Relaxed point defects in Pb5ZrTi4O15 (Cmm2)

Each is one defect in a periodic cell, named by the atoms that it adds and removes. Nearby atoms may have rearranged, and its site needn't be the most stable one. Unless it was free, the lattice is the bulk crystal's, which may come from another functional.

Ti in place of one O atom (O59Pb20Ti17Zr4, charge +4), loosely relaxed in r2SCAN:
100
Lattice="-5.5264 0 -8.7613 5.5264 0 -8.7613 -2.7632 -13.8224 0" pbc="T T T"
Ti -2.904 -10.999 -16.279
O -1.412 -6.878 -15.972
O -1.405 -4.19 -15.938
O -1.437 -9.603 -15.772
O -1.459 -12.247 -15.643
Ti -0.031 -2.861 -15.514
O -0.027 -8.105 -13.704
O -2.768 -5.564 -13.748
O -0.025 -2.8 -13.748
Pb -2.764 -8.176 -13.175
Pb -0.022 -0.129 -13.188
Pb -0.01 -5.502 -13.119
Pb -2.768 -2.827 -13.149
Pb 0.026 -10.984 -12.83
O -4.025 -12.374 -11.734
O -4.106 -9.64 -11.703
O -4.136 -6.91 -11.6
O -4.153 -4.19 -11.566
O -1.328 -1.455 -11.564
O 1.295 -1.456 -11.553
O -1.441 -12.328 -11.53
O -1.398 -9.63 -11.52
O 1.398 -9.617 -11.505
O -1.41 -6.898 -11.535
O 1.373 -6.899 -11.507
O -1.41 -4.172 -11.522
O 1.383 -4.17 -11.524
Ti -5.517 -8.23 -11.223
Ti 2.75 -5.527 -11.161
Zr -2.75 -0.001 -11.232
Zr 2.73 -0.031 -11.183
Ti -2.795 -10.986 -11.116
Ti -0.032 -8.21 -11.121
Ti -2.779 -5.524 -11.145
Ti -0.015 -2.838 -11.124
Pb -5.484 -11.033 -9.614
O -5.508 -8.325 -9.458
O 2.838 -11.007 -9.366
O -0.051 -8.25 -9.353
O 2.765 -5.561 -9.38
O -2.794 -5.533 -9.368
O -5.527 -2.813 -9.397
O -2.847 -10.976 -9.341
O -0.013 -2.783 -9.349
O -5.569 -13.713 -9.222
O 2.68 -0.031 -9.197
Pb 2.748 -8.044 -8.879
Pb -0.279 -10.972 -8.849
Pb -2.803 -8.189 -8.778
Pb -5.528 -5.473 -8.807
Pb -0.037 -5.519 -8.764
Pb -2.76 -2.894 -8.783
Pb 2.71 -2.854 -8.77
Pb 0.017 -0.15 -8.797
O 1.353 -9.659 -7.252
O -1.488 -12.365 -7.151
O 1.425 -12.357 -7.235
O -1.416 -9.634 -7.19
O -4.156 -6.878 -7.171
O -1.403 -6.892 -7.175
O 1.383 -6.906 -7.21
O -4.151 -4.175 -7.185
O -1.412 -4.161 -7.164
O 1.365 -4.18 -7.152
O -4.247 -1.459 -7.221
O 1.306 -1.46 -7.18
O 4.179 -1.482 -7.221
O -1.336 -1.438 -7.172
O -4.219 -12.263 -6.952
O -4.222 -9.607 -6.99
Ti -5.612 -10.915 -6.907
Ti -0.006 -8.238 -6.812
Ti 2.733 -5.511 -6.753
Zr -2.809 -0.097 -6.775
Zr 2.763 -0.017 -6.823
Ti -2.701 -10.984 -6.669
Ti -5.553 -8.07 -6.699
Ti -2.763 -5.517 -6.74
Ti -0.011 -2.827 -6.735
O 0.001 -8.271 -5.052
O -2.784 -5.532 -4.973
O -0.018 -2.807 -4.963
O -2.688 -10.949 -4.898
O -2.773 -0.091 -4.801
O 2.776 -0.058 -4.846
Pb -0.05 -10.96 -4.466
Pb -2.786 -8.207 -4.399
Pb -0.015 -5.528 -4.412
Pb -2.784 -2.835 -4.375
Pb -0.019 -0.091 -4.412
O -1.438 -12.358 -2.891
O -1.356 -9.651 -2.864
O -4.078 -12.365 -2.758
O -1.393 -6.914 -2.806
O -1.395 -4.19 -2.803
O -1.328 -1.451 -2.761
O 1.319 -1.445 -2.788
Ti -2.754 -10.997 -2.5
Ti -0.008 -2.851 -2.428
Pb -0.035 -0.337 -0.167

Ti in place of one O atom (O59Pb20Ti17Zr4, charge +6), loosely relaxed in r2SCAN:
100
Lattice="-5.5264 0 -8.7613 5.5264 0 -8.7613 -2.7632 -13.8224 0" pbc="T T T"
O -1.3 -9.685 -16.391
Ti -2.884 -11.024 -16.248
O -1.455 -6.873 -15.997
O -1.4 -4.189 -15.925
Ti -0.031 -2.827 -15.491
O -1.44 -11.976 -15.356
O -0.143 -8.849 -14.304
O -2.766 -5.607 -13.735
O -0.031 -2.807 -13.723
Pb -2.767 -8.202 -13.175
Pb -0.005 -5.511 -13.154
Pb -2.769 -2.849 -13.161
Pb -0.001 -0.149 -13.163
Pb 0.058 -11.141 -12.703
O -1.393 -6.986 -11.604
O 1.36 -6.968 -11.574
O -4.136 -6.931 -11.614
O -4.143 -4.202 -11.571
O -1.384 -4.227 -11.592
O 1.352 -4.216 -11.58
O -1.446 -12.376 -11.514
O -4.106 -12.316 -11.53
O -1.35 -9.695 -11.5
O 1.377 -9.676 -11.482
O -4.146 -9.645 -11.483
O -1.352 -1.486 -11.533
O 1.277 -1.489 -11.541
Ti -2.766 -5.533 -11.181
Ti 2.742 -5.532 -11.202
Zr -2.771 -0.037 -11.224
Ti -2.764 -10.992 -11.068
Ti -5.508 -8.185 -11.127
Ti -0.007 -8.244 -11.082
Ti -0.028 -2.867 -11.135
Zr 2.728 -0.113 -11.148
Pb -5.376 -11.092 -9.489
O -2.759 -5.511 -9.411
O 2.729 -5.549 -9.424
O -5.529 -2.811 -9.413
O -0.034 -2.805 -9.354
O 2.8 -11.153 -9.34
O -2.781 -11.063 -9.304
O -0.007 -8.232 -9.319
O -5.476 -8.115 -9.329
O -5.622 -13.615 -9.191
O 2.658 -0.043 -9.168
Pb 2.641 -8.037 -8.945
Pb -5.529 -5.279 -8.895
Pb -0.233 -11.06 -8.827
Pb -2.667 -8.161 -8.841
Pb 0.031 -0.197 -8.812
Pb -0.034 -5.466 -8.746
Pb 2.694 -2.872 -8.736
Pb -2.752 -2.827 -8.731
O -4.162 -9.639 -7.399
O -1.519 -12.394 -7.159
O 1.444 -12.395 -7.214
O 1.452 -9.65 -7.174
O -1.362 -9.627 -7.238
Ti -5.54 -7.988 -7.249
O -1.394 -6.875 -7.153
O 1.377 -6.899 -7.192
O -4.134 -6.823 -7.166
O -4.137 -4.113 -7.18
O 1.286 -1.455 -7.153
O 4.142 -1.497 -7.193
O -4.293 -1.347 -7.161
O 1.35 -4.161 -7.108
O -1.415 -4.116 -7.147
O -1.365 -1.353 -7.105
O -4.372 -12.056 -6.88
Ti -2.695 -10.967 -6.772
Ti 0.007 -8.24 -6.8
Zr 2.756 -0.025 -6.779
Zr -5.599 -13.78 -6.746
Ti -2.746 -5.493 -6.732
Ti 2.714 -5.503 -6.738
Ti -0.035 -2.788 -6.689
Ti -5.613 -10.525 -6.517
O -2.664 -10.866 -4.992
O -0.02 -8.306 -5.036
O -2.774 -5.519 -4.967
O -0.033 -2.781 -4.918
O -2.803 -0.07 -4.769
O 2.76 -0.016 -4.794
Pb -0.088 -10.944 -4.437
Pb -2.751 -8.261 -4.421
Pb -0.019 -5.556 -4.426
Pb -2.788 -2.851 -4.412
Pb -0.036 -0.091 -4.419
O -1.405 -12.307 -2.83
O -1.388 -6.936 -2.814
O -1.397 -4.209 -2.803
O -1.341 -1.479 -2.769
O 1.29 -1.437 -2.787
O -4.085 -12.396 -2.721
O -1.348 -9.645 -2.727
Ti -0.01 -2.858 -2.459
Ti -2.723 -11.003 -2.409
Pb -0.068 -0.348 -0.178

Ti in place of one O atom (O59Pb20Ti17Zr4, charge +3, atomic moments summing to 0.9 μB), loosely relaxed in r2SCAN:
100
Lattice="-5.5264 0 -8.7613 5.5264 0 -8.7613 -2.7632 -13.8224 0" pbc="T T T"
Ti -2.854 -10.993 -16.284
O -1.415 -6.858 -15.973
O -1.409 -4.173 -15.938
O -1.472 -9.573 -15.767
O -1.46 -12.24 -15.591
Ti -0.029 -2.857 -15.522
O -0.025 -2.799 -13.752
O -2.765 -5.562 -13.746
O -0.019 -8.134 -13.649
Pb -2.759 -8.177 -13.178
Pb -2.768 -2.832 -13.157
Pb -0.019 -0.134 -13.199
Pb -0.009 -5.516 -13.126
Pb 0.025 -10.98 -12.827
O -4.023 -12.379 -11.754
O -4.103 -9.644 -11.722
O -4.136 -6.908 -11.607
O -4.152 -4.188 -11.573
O -1.331 -1.458 -11.571
O 1.294 -1.457 -11.562
O -1.443 -12.333 -11.533
O -1.402 -9.634 -11.521
O 1.395 -9.619 -11.5
O -1.411 -6.896 -11.534
O 1.376 -6.897 -11.507
O -1.41 -4.173 -11.53
O 1.382 -4.17 -11.529
Ti -5.516 -8.234 -11.241
Ti 2.751 -5.528 -11.161
Zr -2.748 0.001 -11.237
Zr 2.729 -0.033 -11.187
Ti -2.798 -10.989 -11.116
Ti -0.031 -8.215 -11.129
Ti -2.78 -5.526 -11.147
Ti -0.017 -2.839 -11.127
Pb -5.491 -11.035 -9.611
O -5.499 -8.334 -9.477
O 2.858 -11.006 -9.383
O -0.047 -8.247 -9.361
O 2.766 -5.557 -9.383
O -2.795 -5.529 -9.372
O -5.531 -2.8 -9.399
O -0.017 -2.782 -9.354
O -2.858 -10.979 -9.345
O -5.564 -13.7 -9.227
O 2.685 -0.04 -9.204
Pb 2.738 -8.052 -8.855
Pb -0.255 -10.968 -8.814
Pb -5.529 -5.509 -8.773
Pb -2.76 -2.891 -8.77
Pb 2.708 -2.856 -8.761
Pb 0.014 -0.126 -8.773
Pb -2.809 -8.196 -8.748
Pb -0.043 -5.526 -8.749
O 1.427 -12.358 -7.254
O 1.345 -9.658 -7.252
O -1.484 -12.364 -7.162
O -1.4 -9.635 -7.188
O -4.161 -6.859 -7.172
O -1.399 -6.893 -7.173
O 1.377 -6.901 -7.212
O -4.147 -4.157 -7.182
O -1.413 -4.164 -7.172
O 1.365 -4.176 -7.159
O 1.303 -1.454 -7.181
O 4.176 -1.475 -7.227
O -4.252 -1.444 -7.227
O -1.345 -1.442 -7.172
O -4.209 -12.273 -6.966
O -4.174 -9.59 -6.986
Ti -5.608 -10.885 -6.9
Ti -0.002 -8.255 -6.807
Ti 2.745 -5.525 -6.756
Zr -2.812 -0.076 -6.778
Zr 2.767 0.001 -6.828
Ti -2.73 -10.977 -6.655
Ti -5.566 -8.129 -6.66
Ti -2.779 -5.538 -6.744
Ti -0.013 -2.829 -6.744
O 0.002 -8.271 -5.039
O -2.79 -5.537 -4.97
O -0.019 -2.812 -4.969
O -2.706 -10.952 -4.875
O 2.769 -0.057 -4.85
O -2.772 -0.088 -4.8
Pb -0.051 -10.96 -4.476
Pb -2.794 -8.206 -4.4
Pb -0.016 -5.529 -4.42
Pb -2.782 -2.843 -4.382
Pb -0.013 -0.096 -4.415
O -1.438 -12.367 -2.9
O -1.353 -9.653 -2.871
O -4.08 -12.371 -2.756
O -1.39 -6.913 -2.81
O -1.394 -4.189 -2.81
O -1.329 -1.455 -2.77
O 1.32 -1.444 -2.795
Ti -2.752 -10.999 -2.513
Ti -0.008 -2.852 -2.424
Pb -0.051 -0.325 -0.161

Ti in place of one O atom (O59Pb20Ti17Zr4, charge +5, atomic moments summing to 0.8 μB), relaxed in r2SCAN:
100
Lattice="-5.5264 0 -8.7613 5.5264 0 -8.7613 -2.7632 -13.8224 0" pbc="T T T"
Ti -2.92 -10.994 -16.288
O -1.424 -6.877 -15.982
O -1.403 -9.62 -15.877
O -1.41 -4.188 -15.921
O -1.429 -12.243 -15.757
Ti -0.033 -2.861 -15.51
O -0.052 -8.113 -13.746
O -2.766 -5.586 -13.741
O -0.014 -2.769 -13.74
Pb -2.762 -8.162 -13.172
Pb -2.772 -2.855 -13.152
Pb 0.004 -0.179 -13.188
Pb -0.012 -5.509 -13.136
Pb 0.018 -10.99 -12.862
O -1.435 -12.324 -11.572
O -4.142 -9.662 -11.577
O -1.381 -9.641 -11.556
O 1.377 -9.63 -11.55
O -4.135 -6.906 -11.6
O -4.153 -4.19 -11.564
O -1.325 -1.469 -11.572
O -4.092 -12.322 -11.54
O -1.417 -6.91 -11.543
O 1.37 -6.904 -11.523
O -1.409 -4.179 -11.528
O 1.377 -4.17 -11.531
O 1.289 -1.449 -11.547
Ti -5.524 -8.183 -11.202
Ti 2.743 -5.513 -11.16
Zr -2.759 -0.049 -11.221
Zr 2.733 -0.039 -11.18
Ti -2.754 -10.978 -11.093
Ti -0.03 -8.201 -11.134
Ti -2.777 -5.521 -11.142
Ti -0.014 -2.852 -11.121
Pb -5.485 -10.985 -9.755
O 2.785 -10.987 -9.368
O -5.509 -8.275 -9.435
O -0.043 -8.262 -9.369
O 2.754 -5.553 -9.38
O -2.789 -5.535 -9.367
O -5.542 -2.81 -9.393
O -2.808 -10.959 -9.326
O -0.015 -2.785 -9.346
O -5.544 -13.755 -9.215
O 2.697 -0.017 -9.199
Pb 2.733 -8.04 -8.895
Pb -0.271 -10.972 -8.847
Pb -2.791 -8.184 -8.782
Pb -5.533 -5.46 -8.809
Pb -0.038 -5.523 -8.755
Pb -2.763 -2.907 -8.786
Pb 2.716 -2.858 -8.76
Pb 0.012 -0.17 -8.812
O 1.433 -12.356 -7.211
O 1.364 -9.656 -7.221
O -1.398 -9.639 -7.175
O -4.154 -6.875 -7.177
O -1.402 -6.902 -7.16
O 1.377 -6.912 -7.195
O -4.152 -4.174 -7.172
O -1.41 -4.168 -7.157
O -4.256 -1.461 -7.219
O 1.308 -1.458 -7.165
O 4.179 -1.474 -7.206
O -1.327 -1.448 -7.172
O -1.472 -12.358 -7.148
O 1.365 -4.184 -7.142
O -4.208 -12.26 -6.961
O -4.208 -9.616 -7.008
Ti -5.581 -10.92 -6.937
Ti -0.007 -8.236 -6.787
Zr -2.804 -0.11 -6.814
Zr 2.762 -0.019 -6.802
Ti -2.672 -10.988 -6.665
Ti -5.558 -8.062 -6.742
Ti -2.765 -5.517 -6.738
Ti 2.729 -5.518 -6.749
Ti -0.007 -2.833 -6.733
O -0.004 -8.289 -5.021
O -2.79 -5.547 -4.97
O -0.023 -2.798 -4.959
O -2.634 -10.961 -4.886
O -2.799 -0.1 -4.828
O 2.76 -0.004 -4.818
Pb -0.064 -10.962 -4.48
Pb -2.794 -8.184 -4.413
Pb -0.021 -5.519 -4.418
Pb -2.785 -2.838 -4.391
Pb -0.037 -0.132 -4.429
O -4.093 -12.351 -2.805
O -1.395 -12.309 -2.758
O -1.339 -9.663 -2.784
O -1.406 -6.909 -2.808
O -1.398 -4.191 -2.804
O -1.334 -1.45 -2.774
O 1.3 -1.454 -2.798
Ti -2.776 -10.989 -2.505
Ti -0.018 -2.857 -2.421
Pb -0.044 -0.329 -0.161

Ti in place of one Pb atom (O60Pb19Ti17Zr4, charge +2), loosely relaxed in r2SCAN:
100
Lattice="-5.5264 0 -8.7613 5.5264 0 -8.7613 -2.7632 -13.8224 0" pbc="T T T"
O -1.509 -7.152 -16.262
O -1.348 -4.3 -16.005
O -1.488 -9.64 -15.928
Ti 0.001 -2.871 -15.536
Ti -2.761 -11.167 -15.43
O -2.763 -5.702 -13.967
O -0.041 -8.193 -13.885
O -0.001 -2.879 -13.776
O -2.76 -11.114 -13.68
Pb 0.016 -10.989 -13.17
Pb -2.76 -8.229 -13.18
Pb -0.002 -5.533 -13.192
Pb -2.773 -2.806 -13.141
Pb 0 -0.027 -13.09
O 1.374 -9.577 -11.773
O -4.17 -9.638 -11.631
O -1.355 -9.638 -11.628
O -4.136 -6.914 -11.581
O -1.39 -6.918 -11.574
O 1.379 -6.891 -11.601
O -4.13 -4.192 -11.6
O -1.397 -4.203 -11.606
O 1.394 -4.179 -11.612
O -1.347 -1.458 -11.577
O 1.34 -1.443 -11.568
O -4.094 -12.367 -11.546
O -1.427 -12.361 -11.541
Zr -5.555 -13.787 -11.18
Zr 0.029 -13.787 -11.175
Ti -2.762 -10.979 -11.225
Ti -5.523 -8.255 -11.193
Ti 0 -8.26 -11.188
Ti 2.761 -5.56 -11.163
Ti -2.763 -5.546 -11.159
Ti 0.008 -2.828 -11.2
O 2.763 -9.99 -9.472
O -2.761 -10.913 -9.435
O -5.492 -8.365 -9.44
O -0.018 -8.386 -9.436
O -2.762 -5.534 -9.394
O 2.759 -5.483 -9.408
O 0.016 -2.87 -9.427
O -5.533 -2.793 -9.422
O -2.756 -0.028 -9.199
O 2.765 -0.043 -9.195
Pb -2.771 -8.304 -8.885
Pb -5.527 -5.537 -8.903
Pb 0 -5.525 -8.908
Pb -5.419 -11.037 -8.835
Pb -0.109 -11.031 -8.836
Pb 2.738 -2.851 -8.83
Pb -2.745 -2.816 -8.807
Pb -5.536 -0.21 -8.791
Pb -0.003 -0.076 -8.79
Ti 2.758 -8.617 -8.084
O 1.509 -7.159 -7.487
O -4.185 -6.894 -7.257
O -4.134 -4.178 -7.256
O -1.388 -4.189 -7.26
O -4.088 -12.374 -7.247
O -1.441 -12.393 -7.237
O 1.429 -12.379 -7.207
O -6.936 -12.35 -7.216
O -4.176 -9.67 -7.219
O -1.345 -9.682 -7.219
O 1.481 -9.654 -7.17
O -1.354 -6.906 -7.249
O 1.351 -4.303 -7.245
O -4.207 -1.461 -7.179
O -1.321 -1.475 -7.191
O 1.344 -1.523 -7.195
O 4.19 -1.508 -7.188
Ti 2.763 -5.595 -6.964
Ti -5.463 -8.255 -6.87
Ti -0.067 -8.255 -6.871
Ti -2.762 -5.512 -6.867
Ti -2.762 -11.032 -6.787
Ti -0.002 -2.859 -6.776
Zr -2.749 -0.013 -6.799
Zr 2.749 -0.031 -6.81
O 0.035 -8.201 -5.123
O -2.761 -5.531 -5.1
O -2.764 -11.068 -5.026
O 0.001 -2.891 -5.017
O -5.47 -13.751 -4.815
O -0.046 -13.786 -4.824
Pb -2.761 -8.158 -4.487
Pb -0.015 -10.989 -4.405
Pb 0.007 -5.526 -4.433
Pb -2.751 -2.831 -4.384
Pb -2.763 -13.682 -4.331
O -1.369 -9.578 -3.012
O -1.378 -6.887 -2.839
O -1.394 -4.169 -2.838
O -1.315 -1.427 -2.809
O 1.334 -1.447 -2.818
O -1.445 -12.244 -2.653
O -4.079 -12.237 -2.649
Ti -2.762 -10.74 -2.401
Ti -0.006 -2.815 -2.443

Ti in place of one Pb atom (O60Pb19Ti17Zr4, charge +1, atomic moments summing to 0.9 μB), loosely relaxed in r2SCAN:
100
Lattice="-5.5264 0 -8.7613 5.5264 0 -8.7613 -2.7632 -13.8224 0" pbc="T T T"
O -1.493 -7.066 -16.176
O -1.435 -9.628 -15.993
O -1.366 -4.266 -16.002
Ti 0.004 -2.871 -15.555
Ti -2.763 -11.077 -15.501
O -0.029 -8.245 -13.879
O -2.762 -5.641 -13.887
O -0.002 -2.878 -13.794
O -2.761 -11.031 -13.744
Pb 0.013 -10.971 -13.158
Pb -0.002 -5.533 -13.183
Pb -2.761 -8.263 -13.139
Pb -2.771 -2.823 -13.148
Pb -0.001 -0.013 -13.112
O 1.38 -9.588 -11.734
O -4.086 -12.372 -11.572
O -1.434 -12.367 -11.569
O -4.176 -9.636 -11.591
O -1.35 -9.634 -11.59
O -4.15 -6.916 -11.553
O -1.377 -6.918 -11.552
O 1.378 -6.892 -11.64
O -4.131 -4.193 -11.606
O -1.395 -4.197 -11.609
O 1.392 -4.184 -11.617
O -1.338 -1.458 -11.591
O 1.336 -1.45 -11.587
Zr -5.543 -13.794 -11.184
Zr 0.017 -13.797 -11.178
Ti -2.761 -10.987 -11.185
Ti -5.564 -8.258 -11.18
Ti 0.037 -8.259 -11.175
Ti -2.763 -5.556 -11.16
Ti 2.761 -5.568 -11.183
Ti 0.006 -2.826 -11.189
O -2.763 -10.961 -9.418
O 2.762 -10.314 -9.398
O -5.659 -8.344 -9.423
O 0.131 -8.349 -9.419
O -2.762 -5.529 -9.397
O 2.759 -5.538 -9.43
O -5.535 -2.822 -9.419
O 0.013 -2.847 -9.422
O -2.755 -0.033 -9.206
O 2.764 -0.05 -9.203
Pb -5.555 -5.557 -8.878
Pb 0.026 -5.554 -8.875
Pb -5.521 -10.985 -8.824
Pb -0.001 -10.986 -8.822
Pb -2.762 -8.312 -8.83
Pb -2.747 -2.826 -8.808
Pb 2.746 -2.839 -8.811
Pb -5.526 -0.152 -8.767
Pb 0.001 -0.035 -8.794
Ti 2.761 -8.48 -8.205
O 1.49 -7.068 -7.408
O -1.354 -9.655 -7.254
O -4.165 -9.648 -7.255
O -4.174 -6.909 -7.276
O -1.354 -6.917 -7.269
O -4.136 -4.186 -7.259
O -1.387 -4.191 -7.259
O -6.952 -12.352 -7.231
O -4.092 -12.376 -7.234
O -1.435 -12.388 -7.227
O 1.435 -12.368 -7.228
O 1.435 -9.634 -7.231
O 1.365 -4.27 -7.238
O -4.205 -1.46 -7.19
O -1.324 -1.469 -7.194
O 1.344 -1.507 -7.198
O 4.194 -1.493 -7.199
Ti -5.498 -8.271 -6.871
Ti -0.03 -8.272 -6.864
Ti 2.761 -5.582 -6.888
Ti -2.763 -5.528 -6.869
Ti -2.762 -11.03 -6.822
Ti -0.003 -2.854 -6.792
Zr -2.749 -0.008 -6.804
Zr 2.749 -0.022 -6.813
O -2.763 -11.025 -5.062
O 0.029 -8.249 -5.11
O -2.763 -5.531 -5.106
O -0.001 -2.875 -5.03
O -5.471 -13.776 -4.82
O -0.043 -13.797 -4.828
Pb -2.766 -8.222 -4.492
Pb -0.013 -10.974 -4.398
Pb -0.001 -5.531 -4.421
Pb -2.755 -2.843 -4.4
Pb -2.759 -13.733 -4.338
O -1.377 -9.591 -2.974
O -1.379 -6.891 -2.879
O -1.392 -4.178 -2.851
O 1.331 -1.451 -2.824
O -1.317 -1.438 -2.822
O -4.085 -12.27 -2.673
O -1.44 -12.271 -2.674
Ti -2.763 -10.816 -2.359
Ti -0.002 -2.821 -2.43

Pb in place of one O atom (O59Pb21Ti16Zr4, charge +2), loosely relaxed in r2SCAN:
100
Lattice="-5.5264 0 -8.7613 5.5264 0 -8.7613 -2.7632 -13.8224 0" pbc="T T T"
Pb -1.171 -3.777 -16.428
O -1.403 -9.576 -15.979
O -1.405 -6.844 -16.016
O -1.13 -1.468 -15.707
Ti -2.753 -10.994 -15.564
Ti 0.537 -2.473 -15.077
O -2.792 -5.544 -13.875
O -2.749 -11.031 -13.791
O -0.035 -8.237 -13.812
O 0.06 -2.832 -13.38
Pb -2.811 -13.638 -13.154
Pb 0.006 -10.965 -13.179
Pb -2.747 -8.296 -13.212
Pb -0.005 -5.566 -13.196
Pb -2.868 -2.837 -13.187
O -1.388 -9.635 -11.653
O -1.44 -12.355 -11.563
O -4.093 -12.346 -11.627
O -4.149 -9.639 -11.645
O 1.358 -9.642 -11.609
O -4.201 -6.889 -11.581
O -1.419 -6.92 -11.616
O 1.334 -6.938 -11.63
O -4.151 -4.194 -11.638
O -1.44 -4.208 -11.611
O -1.346 -1.418 -11.567
O 1.405 -4.216 -11.521
O 1.374 -1.492 -11.413
Ti -5.556 -8.352 -11.321
Ti -0.109 -2.811 -11.341
Zr -5.539 -13.804 -11.19
Zr 0.017 -13.797 -11.228
Ti -2.765 -10.964 -11.188
Ti -0.024 -8.285 -11.198
Ti -2.774 -5.563 -11.24
Ti 2.707 -5.616 -11.156
O -5.518 -8.267 -9.494
O -2.846 -5.538 -9.452
O -0.086 -2.905 -9.468
O -2.777 -10.958 -9.421
O 2.758 -10.985 -9.416
O -0.043 -8.328 -9.438
O 2.625 -5.7 -9.405
O -5.529 -2.897 -9.395
Pb 2.16 -2.634 -9.295
O -5.404 -13.713 -9.236
Pb -5.307 -5.992 -9.221
O 2.836 -0.082 -9.211
Pb 2.715 -8.36 -8.859
Pb -0.104 -5.553 -8.857
Pb -8.243 -13.764 -8.785
Pb -2.805 -13.706 -8.807
Pb -5.52 -10.951 -8.795
Pb 0.029 -11.031 -8.769
Pb -2.707 -8.334 -8.783
Pb -2.691 -2.808 -8.781
O -4.043 -1.249 -7.38
O -4.196 -6.822 -7.261
O 1.385 -1.543 -7.253
O -1.399 -12.379 -7.183
O 1.485 -12.412 -7.222
O -6.892 -12.295 -7.208
O -4.042 -12.312 -7.247
O -1.384 -9.668 -7.225
O 1.332 -9.693 -7.195
O -4.148 -9.59 -7.188
O -1.414 -6.963 -7.169
O 1.286 -7.044 -7.223
O 1.339 -4.258 -7.245
O -1.35 -4.23 -7.232
O -1.284 -1.439 -7.188
Ti 2.539 -5.749 -6.879
O -3.925 -3.976 -6.919
Zr 2.808 -0.088 -6.86
Zr -5.426 -13.738 -6.766
Ti -2.742 -10.986 -6.767
Ti -5.556 -8.235 -6.814
Ti -2.784 -5.526 -6.751
Ti 0.006 -2.866 -6.792
Ti -0.075 -8.331 -6.74
O -2.754 -10.993 -5.004
O -0.046 -8.314 -4.961
O -2.753 -5.589 -4.981
O 0.031 -2.866 -5.015
O -0.012 -13.804 -4.864
O -5.531 -13.811 -4.791
Pb -0.03 -11.067 -4.472
Pb -2.815 -8.277 -4.442
Pb -0.046 -5.562 -4.437
Pb 0.049 -0.018 -4.397
Pb -2.668 -2.9 -4.288
O -1.383 -9.671 -2.853
O -4.088 -12.356 -2.831
O -1.45 -12.374 -2.843
O -1.405 -6.946 -2.82
O -1.381 -4.22 -2.786
O -1.307 -1.473 -2.814
O 1.344 -1.48 -2.817
Ti -2.78 -11.001 -2.43
Ti -0.003 -2.858 -2.408

Pb in place of one O atom (O59Pb21Ti16Zr4, charge +4), loosely relaxed in r2SCAN:
100
Lattice="-5.5264 0 -8.7613 5.5264 0 -8.7613 -2.7632 -13.8224 0" pbc="T T T"
O -1.419 -9.537 -15.972
O -1.481 -6.752 -15.87
O -1.333 -1.711 -15.806
Ti -2.758 -10.987 -15.564
Ti 0.272 -2.582 -15.306
O -2.75 -10.997 -13.791
O 0.01 -8.234 -13.825
O -2.856 -5.648 -13.556
O 0.13 -2.704 -13.545
Pb -2.806 -13.663 -13.17
Pb 0.018 -10.923 -13.182
Pb -2.735 -8.403 -13.162
Pb 0.075 -5.617 -13.237
Pb -2.854 -2.761 -13.224
O -1.389 -4.187 -11.685
O -4.089 -12.361 -11.578
O -1.441 -12.34 -11.569
O -4.151 -9.652 -11.59
O -1.374 -9.63 -11.595
O 1.382 -9.621 -11.571
O -1.36 -6.927 -11.612
O 1.356 -6.905 -11.611
O -4.149 -4.188 -11.615
O 1.403 -4.196 -11.635
O -1.33 -1.433 -11.597
O -4.203 -6.901 -11.476
Ti -2.677 -5.553 -11.383
Ti -0.07 -2.829 -11.371
O 1.403 -1.49 -11.403
Zr 0.043 -13.744 -11.292
Ti -5.569 -8.353 -11.268
Ti 2.736 -5.563 -11.252
Zr -5.517 -13.815 -11.156
Ti -2.759 -10.985 -11.151
Ti 0.01 -8.28 -11.157
O -2.716 -5.515 -9.524
O 2.743 -5.545 -9.465
O -0.054 -2.925 -9.513
O -2.752 -10.997 -9.377
O 2.762 -10.986 -9.36
O -5.582 -8.263 -9.448
O -0.03 -8.291 -9.392
Pb -4.961 -5.973 -9.369
O -5.508 -2.853 -9.439
Pb 2.162 -2.371 -9.321
O -5.502 -13.813 -9.182
O 2.781 -0.085 -9.237
Pb -8.204 -13.706 -8.818
Pb -2.81 -13.633 -8.803
Pb 0.037 -11.017 -8.762
Pb -5.529 -10.917 -8.772
Pb -2.655 -8.375 -8.79
Pb 2.759 -8.282 -8.812
Pb -0.071 -5.557 -8.831
Pb -2.686 -2.833 -8.807
Pb 4.129 -4.185 -8.228
O -4.177 -6.848 -7.3
O 1.306 -1.508 -7.303
O 1.505 -12.471 -7.193
O -1.399 -12.392 -7.172
O -6.889 -12.286 -7.204
O -4.047 -12.336 -7.22
O -1.399 -9.667 -7.218
O 1.313 -9.704 -7.171
O -4.168 -9.606 -7.181
O -1.378 -4.218 -7.219
O -1.434 -6.952 -7.148
O 1.266 -7.04 -7.121
O 1.5 -4.274 -7.086
O -4.188 -4.084 -7.08
O -1.345 -1.489 -7.148
O -4.177 -1.273 -7.142
Zr 2.804 -0.087 -6.86
Zr -5.442 -13.75 -6.759
Ti -2.748 -10.997 -6.757
Ti -5.541 -8.221 -6.826
Ti -2.784 -5.556 -6.77
Ti -0.001 -2.844 -6.769
Ti -0.083 -8.358 -6.702
Ti 2.473 -5.82 -6.551
O -2.75 -10.993 -4.997
O -2.805 -5.574 -5.007
O 0.044 -2.821 -5.007
O -0.047 -8.355 -4.932
O 2.748 -0.029 -4.874
O -5.534 -13.776 -4.779
Pb -2.68 -13.783 -4.406
Pb -0.014 -11.057 -4.427
Pb -2.797 -8.307 -4.433
Pb -0.065 -5.552 -4.384
Pb -2.684 -2.819 -4.379
O -1.404 -6.937 -2.851
O -1.443 -12.383 -2.794
O -4.075 -12.315 -2.807
O -1.382 -9.674 -2.824
O -1.383 -4.189 -2.834
O 1.365 -1.466 -2.844
O -1.305 -1.44 -2.835
Ti 0.023 -2.815 -2.462
Ti -2.761 -10.982 -2.379
